Relaxed point defects in BaPtAs (P-6m2)

Each is one defect in a periodic cell, named by the atoms that it adds and removes. Nearby atoms may have rearranged, and its site needn't be the most stable one. Unless it was free, the lattice is the bulk crystal's, which may come from another functional.

One Ba vacancy (As18Ba17Pt18), relaxed in r2SCAN:
53
Lattice="0 0 9.6393 12.9838 0 0 -6.4919 11.2443 0" pbc="T T T"
Ba -2.115 3.672 0
Ba 2.115 3.672 0
Ba 6.492 3.748 0
Ba 0 7.496 0
Ba -4.369 7.577 0
Ba 4.369 7.577 0
Ba -2.254 11.24 0
Ba 2.254 11.24 0
As 6.492 1.245 2.387
Pt 0 2.455 2.43
Pt 4.325 2.497 2.405
Pt 8.658 2.497 2.405
As 0 4.977 2.398
As 4.324 4.999 2.387
As 8.659 4.999 2.387
Pt 6.492 6.25 2.405
Pt -2.152 6.253 2.401
Pt 2.152 6.253 2.401
As -2.181 8.756 2.398
As 2.181 8.756 2.398
Pt -4.366 10.017 2.43
Pt 0 9.982 2.401
Pt 4.366 10.017 2.43
As 2.169 1.252 2.488
As 10.815 1.252 2.488
As 6.492 8.74 2.488
Ba 0 0 4.82
Ba 6.492 3.748 4.82
Ba -2.149 3.769 4.82
Ba 2.149 3.769 4.82
Ba -4.302 7.498 4.82
Ba 0 7.496 4.82
Ba 4.302 7.498 4.82
Ba -2.153 11.221 4.82
Ba 2.153 11.221 4.82
As 2.169 1.252 7.151
As 10.815 1.252 7.151
Pt 0 2.455 7.209
Pt 4.325 2.497 7.234
Pt 8.658 2.497 7.234
As 0 4.977 7.241
Pt 6.492 6.25 7.234
Pt -2.152 6.253 7.239
Pt 2.152 6.253 7.239
As 6.492 8.74 7.151
As -2.181 8.756 7.241
As 2.181 8.756 7.241
Pt -4.366 10.017 7.209
Pt 0 9.982 7.239
Pt 4.366 10.017 7.209
As 6.492 1.245 7.252
As 4.324 4.999 7.252
As 8.659 4.999 7.252
